Tetragonal Cu2SiPAs from first principles

This crystal was derived from Cu2PbPAs (P4mm; itself a randomly generated crystal) by replacing Pb by Si.

How was it computed?
GPAW relaxed the cell in PBE, with GPAW's PBE PAW data sets, plane waves to 550 eV, Gaussian smearing of 0.1 eV. A copy was also relaxed with the machine-learned potential PET-OMat-S.

Computing times, on virtual CPUs of a shared server
Method | k-points | One run
PBE (GPAW) | 10×10×5 | 44 s on 2 CPUs
SCAN (VASP) | 10×10×5 | not given
PET-OMat-S | n/a | under 1 s on 1 CPU
One run is the wall time to compute the 5-atom cell from scratch, at fixed geometry with those k-points, plus any analysis of its bands, orbitals and charges, which differs between methods.

A machine-learned potential finds that this structure, once disturbed, distorts and gains at least 87 meV per atom. The density of states is a broadened average over interpolated bands, and can be 20% or more from the value at the Fermi level itself. In a related crystal, the density of states at E_F still moved on a denser k-mesh. The formation energy's elemental references include orthorhombic P.

What does the calculation predict?
Property | PBE | PET-OMat-S
Formation energy (eV/atom) | 0.192 | 0.202
Volume per atom (Å³) | 16.59 | 16.36
Density of states at E_F (states/eV per atom) | 0.32 | n/a

It has no band gap in PBE.

What is known of its stability?
At 0 K, PET-OMat-S finds it unstable, with imaginary vibration at the zone centre (down to 33i cm⁻¹). In PBE it is unstable against its elements.

Where are the atoms?
The crystal is tetragonal (P4mm). Its primitive cell in fractional coordinates:
a, b, c = 3.542, 3.542, 6.611 Å; α, β, γ = 90°, 90°, 90°
P 0 0 0.8659
Cu 0.5 0 0.583
Cu 0 0.5 0.583
As 0.5 0.5 0.3271
Si 0.5 0.5 0.9411